Relaxed structures: amorphous Hf48Al24La16Ta12 oxide

A learned potential made each cell by melting and quenching, and DFT then relaxed it at 0 K.

A cell of the glass, with its volume free (Al8Hf17La6O65Ta4), relaxed in r2SCAN+rVV10:
100
Lattice="10.9761 0 0 0 10.9761 0 0 0 10.9761" pbc="T T T"
O 0.144 5.238 0.012
Ta 3.806 8.529 0.084
Hf 10.031 6.834 0.207
O 7.542 10.865 0.44
O 5.511 7.523 0.489
La 2.856 1.245 0.587
Ta 6.518 1.677 0.765
Ta 6.758 9.152 0.806
O 5.005 9.973 0.854
O 0.341 0.47 0.985
O 6.533 3.567 1.093
Al 7.899 4.806 1.316
Hf 0.94 9.367 1.272
O 2.664 5.175 1.504
Hf 4.875 4.841 1.581
O 0.488 7.386 1.629
O 8.861 6.382 1.743
O 2.92 8.199 1.78
O 9.044 3.693 2.018
O 4.126 3.079 2.122
O 6.592 5.594 2.37
O 7.459 8.742 2.439
O 2.263 10.72 2.362
O 1.435 2.397 2.474
O 6.422 1.143 2.57
O 10.728 9.876 2.885
Ta 0.529 0.759 3.025
Hf 1.991 6.765 2.987
Hf 2.649 3.719 3.326
Hf 7.762 6.921 3.36
O 3.934 5.592 3.578
O 9.85 1.422 3.675
Hf 9.207 3.363 3.9
O 1.209 5.097 3.93
O 1.816 8.133 4.317
Hf 6.268 0.895 4.534
O 8.677 5.387 4.485
O 6.063 7.241 4.451
O 5.646 9.95 4.518
La 3.227 9.998 4.457
O 1.166 0.248 4.729
O 4.307 1.314 4.651
O 7.554 2.711 4.763
O 8.517 7.977 5.055
O 2.622 3.25 5.262
La 10.136 9.911 5.279
O 10.547 3.467 5.448
Hf 4.854 5.95 5.5
O 5.112 3.919 5.646
O 7.858 10.729 5.683
Hf 6.679 8.794 5.772
Al 4.135 2.458 6.023
Hf 1.234 4.678 6.01
O 2.87 5.946 6.104
Hf 8.755 6.215 6.347
O 10.804 6.19 6.436
O 6.74 5.611 6.454
O 5.963 1.609 6.554
Hf 6.905 3.508 6.582
O 4.916 7.87 6.633
O 3.331 10.317 6.947
O 10.721 0.528 7.082
Hf 10.232 2.388 7.175
Al 7.335 0.422 7.343
O 1.111 3.192 7.437
O 8.77 4.422 7.392
O 10.546 8.744 7.426
O 6.164 10.025 7.407
O 8.185 2.029 7.54
O 7.829 7.728 7.55
Al 4.586 9.336 7.635
O 3.817 2.71 7.792
Al 2.944 6.492 7.818
O 1.996 7.957 7.843
Al 0.407 7.078 7.894
O 4.369 5.53 8.149
La 1.489 10.185 8.243
O 1.504 5.601 8.418
Al 2.241 2.575 8.58
O 6.36 3.8 8.633
O 8.461 10.595 8.59
Hf 9.042 8.727 8.82
Al 4.57 3.922 9.058
O 10.053 6.881 9.094
O 10.128 2.76 9.19
Hf 8.351 3.697 9.315
La 6.159 6.594 9.265
O 4.605 8.709 9.252
O 1.69 1.188 9.444
O 2.865 3.529 9.93
O 2.879 7.016 10.291
La 9.751 0.734 10.37
O 7.837 8.2 10.443
Hf 2.015 5.259 10.532
O 8.159 5.269 10.533
O 7.979 2.191 10.555
O 4.865 4.945 10.573
O 10.477 9.031 10.634
O 5.028 1.608 10.691
O 2.362 9.815 10.701

A cell of the glass, with its volume free (Al9Hf17La5O65Ta4), relaxed in r2SCAN+rVV10:
100
Lattice="10.8407 0 0 0 10.8407 0 0 0 10.8407" pbc="T T T"
Al 1.682 9.978 0.112
O 4.739 7.835 0.264
O 10.672 9.73 0.282
Hf 4.72 3.547 0.442
Al 5.162 0.238 0.528
O 6.892 3.271 0.477
Ta 7.51 5.189 0.679
O 9.445 1.433 0.817
O 1.673 6.838 0.889
Hf 6.625 8.316 0.962
Al 1.201 5.091 1.225
O 5.648 5.283 1.242
O 8.347 9.309 1.479
O 6.582 0.925 1.644
O 0.781 3.316 1.638
O 2.952 4.672 1.687
O 1.945 9.356 1.781
O 8.723 4.213 1.901
O 7.937 6.684 1.946
La 10.42 8.069 1.941
Hf 8.045 2.258 2.007
La 3.758 6.909 2.013
O 4.426 2.503 2.236
O 4.441 10.791 2.235
O 0.033 5.704 2.439
Hf 2.569 3.017 2.832
O 5.742 8.198 2.827
Al 2.833 10.449 2.794
O 1.82 1.073 3.149
Al 5.508 1.112 3.207
Al 10.156 4.268 3.219
O 9.713 2.481 3.481
Al 8.189 6.449 3.642
O 7.049 2.06 3.872
O 8.492 8.191 4.055
Hf 0.057 1.13 4.248
O 1.026 3.924 4.157
O 2.926 6.53 4.346
O 2.999 9.664 4.343
O 6.286 10.473 4.315
O 9.041 5.142 4.413
O 0.205 8.95 4.354
O 3.486 3.851 4.457
Ta 6.464 8.583 4.524
O 6.766 6.448 4.686
O 4.59 1.512 4.829
O 9.318 10.816 4.754
Hf 1.946 8.153 5.065
Ta 2.134 5.024 5.335
Hf 7.619 0.954 5.497
O 0.762 6.489 5.491
O 5.138 8.306 5.704
Ta 9.557 8.951 5.686
O 0.619 1.711 5.946
Hf 4.624 3.099 6.05
Hf 7.613 5.388 6.197
O 9.164 7.155 6.32
O 7.781 9.593 6.34
La 4.204 10.446 6.344
O 6.436 3.793 6.469
O 8.794 1.997 6.689
O 3.509 4.784 6.724
Al 10.497 5.897 6.725
O 0.98 4.537 6.924
O 2.522 8.472 6.868
O 10.788 9.417 7.028
O 6.334 0.828 7.085
O 9.291 4.597 7.061
Hf 10.538 2.874 7.345
O 3.899 2.411 7.747
O 7.043 6.429 7.771
O 2.438 0.067 7.875
Al 1.499 9.456 7.908
O 5.221 9.314 8.211
O 10.6 6.671 8.272
Hf 6.996 10.085 8.345
O 1.37 2.615 8.612
Hf 2.753 4.234 8.699
La 7.346 2.79 8.783
O 2.641 6.232 8.837
La 4.866 7.083 8.873
Hf 8.693 6.893 9.073
O 9.751 2.698 9.192
O 8.474 8.921 9.159
O 7.97 0.704 9.313
Hf 3.088 1.249 9.393
O 4.664 4.58 9.482
O 1.584 8.814 9.532
O 8.256 4.899 9.796
Hf 0.997 6.862 9.829
O 5.052 1.694 10.253
O 0.936 4.735 10.275
O 7.073 6.925 10.439
O 1.301 0.847 10.491
Hf 0.395 2.614 10.538
O 2.857 3.011 10.492
O 6.41 9.946 10.612
O 3.495 10.549 10.641
O 9.924 6.996 10.691
Hf 8.885 10.464 10.822

A cell of the glass, with its volume free (Al8Hf16La6O63Ta4), relaxed in r2SCAN+rVV10:
97
Lattice="10.7076 0 0 0 10.7076 0 0 0 10.7076" pbc="T T T"
Hf 7.653 0.924 0.084
O 8.785 10.057 0.286
O 3.67 9.702 0.705
O 2.637 1.531 0.756
Al 6.273 3.912 0.793
O 8.341 7.012 0.828
O 5.799 0.632 0.995
O 7.512 2.762 1.025
O 10.061 2.121 1.12
Al 0.059 3.748 1.126
Hf 3.31 3.514 1.186
Hf 9.775 8.47 1.25
Hf 5.547 9.192 1.16
La 2.45 7.363 1.297
O 0.385 10.153 1.729
O 6.603 5.275 1.833
O 3.369 5.346 1.875
O 4.82 7.586 1.888
O 9.378 4.451 1.969
Al 8.231 5.792 2.149
O 1.478 3.557 2.164
Hf 2.655 0.08 2.314
O 5.021 3.132 2.256
O 0.155 7.079 2.42
O 8.103 0.982 2.478
Al 8.738 2.746 2.452
O 8.757 9.101 2.946
Hf 6.054 1.52 2.958
O 2.387 8.98 3.042
O 6.177 9.936 3.044
Hf 10.013 0.329 3.268
O 1.387 1.043 3.476
La 4.887 5.855 3.5
O 4.183 0.604 3.616
O 9.974 2.361 3.793
O 7.431 3.075 3.787
O 8.622 6.164 3.858
Al 10.385 6.241 3.928
Hf 1.174 2.926 4.14
Ta 7.436 9.289 4.323
O 2.822 6.793 4.368
O 0.509 4.78 4.508
O 6.453 7.612 4.536
O 0.111 9.765 4.587
O 3.108 4.099 4.835
Hf 1.707 8.515 4.906
O 8.53 0.044 4.971
O 5.508 2.155 5.077
Al 4.473 0.057 5.395
O 6.159 5.121 5.368
O 0.359 7.009 5.383
O 2.894 9.943 5.618
Ta 7.036 3.413 5.654
Hf 1.993 5.624 5.745
O 8.685 8.307 5.685
Hf 7.634 6.577 5.821
O 6.012 9.966 5.894
O 1.878 2.261 5.98
Al 9.733 9.812 6.093
Hf 3.91 2.887 6.308
O 8.396 4.751 6.379
O 10.365 0.795 6.825
O 2.459 7.457 6.771
Hf 1.681 0.391 6.901
O 3.974 0.959 6.867
O 8.003 2.298 6.856
O 0.597 9.246 6.898
O 5.675 3.514 7.284
O 3.434 5.232 7.456
Al 8.824 0.996 7.636
O 0.76 5.123 7.565
O 6.892 7.436 7.622
O 8.497 9.972 7.607
Hf 6.528 9.465 7.892
Ta 3.716 7.333 8.197
O 4.485 9.04 8.191
O 3.317 2.906 8.344
La 0.245 7.505 8.316
La 9.121 4.005 8.522
O 0.677 2.521 8.721
O 2.038 0.096 8.791
Ta 1.698 4.032 8.827
O 8.942 6.324 8.836
Hf 4.857 4.361 8.907
O 6.463 0.407 9.084
O 5.095 6.361 9.197
O 8.898 1.625 9.287
O 2.462 7.332 9.491
La 4.113 0.768 9.573
Hf 7.203 6.742 9.695
O 6.867 4.688 9.827
O 3.017 4.592 10.145
O 6.457 8.608 10.113
La 0.275 0.511 10.286
O 0.407 4.521 10.288
O 0.254 8.452 10.383
O 4.988 3.113 10.496

A cell of the glass, with its volume free (Al8Hf17La5O66Ta5), relaxed in r2SCAN+rVV10:
101
Lattice="10.8188 0 0 0 10.8188 0 0 0 10.8188" pbc="T T T"
O 5.961 3.666 0.032
O 5.992 9.414 0.114
O 1.228 6.732 0.225
O 9.591 6.022 0.385
O 8.356 2.79 0.496
Al 2.45 8.027 0.478
O 4.529 1.636 0.557
O 9.698 0.14 0.715
O 1.979 9.753 0.712
O 3.82 5.163 0.793
Al 6.436 2.053 0.87
O 10.648 3.855 1.118
Al 0.293 5.656 1.336
Ta 8.625 7.315 1.614
O 1.16 1.255 1.686
O 6.633 0.477 1.826
Hf 3.178 0.755 1.832
O 7.549 5.538 1.754
O 6.357 7.485 1.8
O 10.394 8.155 1.81
Hf 0.246 10.041 1.793
O 8.051 9.27 1.888
O 3.141 2.941 2.123
O 4.221 9.885 2.12
Hf 8.693 3.912 2.204
O 2.927 7.513 2.202
Ta 6.081 9.329 2.206
Al 3.131 5.772 2.295
O 6.863 2.819 2.53
O 1.569 5.102 2.474
Hf 1.075 3.1 2.552
O 9.96 5.722 2.766
O 1.947 10.143 3.255
O 10.037 2.7 3.356
Al 3.313 8.802 3.369
O 4.391 1.27 3.549
O 4.177 5.158 3.558
O 8.368 7.472 3.691
O 10.053 10.242 3.702
O 5.08 8.387 3.813
Hf 6.443 1.337 3.922
La 6.264 6.15 3.941
Hf 3.944 3.205 4.102
O 6.982 10.082 4.083
O 8.199 4.702 4.224
O 1.92 2.888 4.39
Ta 8.659 9.199 4.678
Hf 9.835 6.119 4.753
Al 9.82 1.869 4.895
O 5.864 3.252 4.908
O 8.067 1.742 4.976
Hf 0.944 9.924 5.034
O 10.464 8.067 5.055
O 2.707 8.622 5.057
O 0.442 1.05 5.436
O 0.619 5.442 5.682
Hf 7.695 3.695 5.907
O 7.343 8.059 5.911
Al 1.911 2.169 6.02
O 5.762 0.662 6.128
O 3.599 3.064 6.148
O 9.653 3.146 6.081
La 5.243 9.264 6.097
O 2.674 0.489 6.205
O 9.226 10.07 6.221
O 6.413 5.357 6.403
O 8.919 5.498 6.579
O 3.827 6.029 6.643
La 1.931 7.123 6.864
O 1.096 9.426 6.997
Hf 4.7 4.4 7.124
O 1.264 2.969 7.424
Hf 10.701 4.312 7.366
Hf 7.533 6.795 7.57
O 6.664 2.99 7.709
Ta 2.484 10.721 7.978
Hf 5.791 1.07 8.107
O 9.204 7.883 8.07
O 3.557 9.145 8.123
Hf 10.14 9.753 8.087
O 0.472 5.943 8.413
O 6.008 9.986 8.364
O 3.86 1.064 8.611
O 5.903 7.468 8.557
O 0.847 0.443 8.725
O 9.511 3.454 8.837
O 4.242 4.202 9.041
O 8.889 0.033 9.082
O 7.498 5.409 9.136
Al 5.022 8.844 9.38
Hf 7.634 3.457 9.525
O 0.415 8.804 9.498
Hf 10.327 7.124 9.702
O 6.818 1.334 9.962
La 10.692 1.968 10.268
O 2.112 2.896 10.428
O 3.927 7.841 10.384
O 8.456 8.143 10.593
La 5.784 6.194 10.657
Hf 7.919 10.259 10.738
Ta 3.812 3.421 10.781

A cell of the glass, with its volume free (Al8Hf17La6O65Ta4), relaxed in r2SCAN+rVV10:
100
Lattice="10.7894 0 0 0 10.7894 0 0 0 10.7894" pbc="T T T"
O 6.177 1.358 0.007
O 1.259 8.632 0.162
O 7.442 9.977 0.153
Hf 4.144 1.276 0.313
O 1.164 3.136 0.53
O 1.307 5.975 0.526
O 4.551 5.618 0.612
O 2.554 0.059 0.73
O 10.6 0.533 0.944
O 4.241 3.064 1.044
Hf 2.718 4.436 1.215
Hf 7.901 8.086 1.163
Hf 10.046 2.497 1.257
La 6.507 3.909 1.382
O 9.296 4.402 1.455
O 3.41 8.224 1.523
O 6.901 6.37 1.581
Ta 6.941 0.314 1.667
O 9.828 7.827 1.758
O 8.058 1.81 1.877
Hf 1.396 7.549 1.961
Hf 4.924 6.871 2.231
O 6.105 8.65 2.154
O 5.154 0.55 2.269
O 2.778 6.066 2.703
O 8.08 9.953 2.725
La 1.519 0.698 2.884
O 2.338 3.483 2.934
O 0.884 9.304 2.954
O 10.46 1.994 3.15
O 4.884 4.793 3.068
Al 10.033 8.63 3.509
O 7.383 4.571 3.577
La 9.469 5.37 3.624
O 6.249 2.372 3.695
O 0.397 7.049 3.828
Al 3.078 4.727 3.948
O 8.531 7.631 3.989
Hf 6.895 8.683 4.142
O 5.28 7.414 4.18
O 3.38 10.65 4.28
Hf 4.936 1.129 4.553
La 8.611 1.588 4.568
Ta 5.948 4.158 4.705
O 9.712 9.94 4.773
O 6.48 10.54 4.958
O 4.118 2.95 5.14
O 9.725 3.537 5.064
O 2.75 7.599 5.18
O 1.797 4.917 5.307
O 4.222 5.31 5.302
Al 1.193 6.716 5.426
Al 2.775 9.351 5.351
O 6.93 3.028 6.044
O 6.527 5.531 5.989
O 1.501 10.357 6.067
O 10.489 5.767 6.201
Hf 4.675 7.133 6.159
O 6.465 8.307 6.175
O 0.516 8.008 6.537
O 4.988 0.82 6.6
Hf 0.025 3.83 6.627
O 4.117 9.162 6.551
Hf 10.398 9.885 6.618
Al 5.749 9.986 6.626
O 9.905 1.228 6.694
Hf 3.31 4.146 6.736
O 1.827 2.832 7.021
O 8.95 8.499 7.193
Al 9.952 7.03 7.319
Hf 7.112 4.37 7.536
La 2.911 0.722 7.573
O 3.037 5.98 7.613
O 9.073 3.484 7.789
O 4.99 4.041 7.848
O 8.382 6.056 7.82
O 5.562 6.813 8.103
Hf 7.324 7.846 8.174
O 6.432 9.695 8.245
O 7.596 1.103 8.629
Ta 9.357 1.598 8.576
O 0.632 4.405 8.76
O 9.931 10.398 8.775
O 10.68 6.905 8.931
O 2.218 9.848 9.032
O 0.627 1.555 9.148
Hf 1.688 6.205 9.295
Hf 4.744 5.469 9.382
O 3.166 1.965 9.508
Al 6.539 0.018 9.6
Al 1.638 3.029 9.559
O 6.701 4.69 9.648
O 3.455 7.339 9.725
O 2.893 4.486 9.773
La 9.276 5.223 10.002
O 7.948 7.516 10.055
O 4.741 10.178 10.118
O 9.212 2.668 10.187
Hf 0.577 10.462 10.178
Ta 3.219 9.047 10.524

A cell of the glass, with its volume free (Al9Hf16La5O63Ta4), relaxed in r2SCAN+rVV10:
97
Lattice="10.5864 0 0 0 10.5864 0 0 0 10.5864" pbc="T T T"
Hf 5.881 1.505 0.006
O 8.938 8.625 0.281
Hf 4.103 8.694 0.255
O 6.201 8.783 0.283
O 7.723 0.263 0.379
O 9.171 3.073 0.544
O 2.206 9.308 0.53
La 0.75 5.07 0.672
O 4.552 6.658 0.726
O 10.516 0.329 0.848
O 4.199 2.459 0.967
O 6.704 4.777 0.954
Al 8.388 4.544 1.211
Hf 0.414 8.74 1.301
Ta 9.074 1.407 1.473
O 3.138 4.72 1.63
Al 6.026 6.196 1.63
O 7.013 2.095 1.722
Hf 7.583 9.054 1.742
O 1.59 7.054 1.789
O 7.416 7.117 2.275
O 2.609 1.069 2.352
O 4.128 8.497 2.358
O 1.262 3.358 2.496
Ta 3.171 3.011 2.623
O 9.417 4.94 2.601
Hf 3.265 6.542 2.655
O 9.871 7.752 2.781
O 8.746 10.322 2.775
O 6.107 10.379 2.836
Al 6.213 1.563 3.175
O 9.652 2.037 3.171
O 5.193 5.947 3.176
O 1.138 9.515 3.321
Al 8.74 6.415 3.454
O 4.812 2.487 3.637
Al 5.052 9.223 3.652
Ta 2.358 0.229 4.109
Hf 0.152 3.801 4.164
O 3.28 4.525 4.236
O 7.446 5.313 4.244
O 0.78 5.722 4.262
O 7.327 2.021 4.446
O 2.66 7.312 4.382
Hf 0.565 7.833 4.505
O 6.022 8.078 4.514
O 2.499 2.123 4.59
Hf 8.822 0.493 4.656
O 4.015 10.172 4.667
Ta 5.884 6.226 4.969
O 9.251 7.046 5.088
Al 7.461 3.658 5.187
O 9.172 3.91 5.386
O 9.941 9.382 5.594
Hf 4.166 3.025 5.67
O 5.819 4.215 5.687
Hf 2.361 5.622 5.735
O 10.097 1.499 5.75
O 1.757 10.489 5.894
O 1.048 3.909 6.03
O 7.526 10.5 6.027
O 4.395 6.506 6.264
O 5.145 1.522 6.515
O 7.009 6.751 6.526
O 1.405 7.295 6.482
Hf 8.665 8.026 6.76
Al 9.642 2.899 6.86
Al 6.806 1.203 7.019
O 7.785 2.708 6.986
O 3.284 4.174 7.048
Hf 0.172 0.016 7.231
La 3.731 10.404 7.493
Hf 5.456 7.244 7.885
O 5.873 9.193 7.931
O 9.977 7.201 8.008
O 0.107 1.803 8.086
Hf 1.477 3.495 8.101
O 9.98 4.131 8.112
O 9.08 9.734 8.081
O 2.745 1.774 8.178
O 1.481 9.621 8.402
Hf 1.482 7.491 8.486
O 6.747 0.831 8.744
La 7.692 4.466 8.767
O 1.916 5.543 8.811
O 7.666 7.557 8.78
O 5.719 5.655 8.908
O 3.638 7.918 8.895
Hf 7.437 9.593 9.28
O 5.917 3.083 9.504
Al 9.246 7.236 9.704
La 4.128 4.478 10.013
O 4.392 0.064 10.15
O 1.748 3.331 10.124
O 0.401 7.445 10.239
La 2.088 1.029 10.448
O 9.017 5.654 10.502
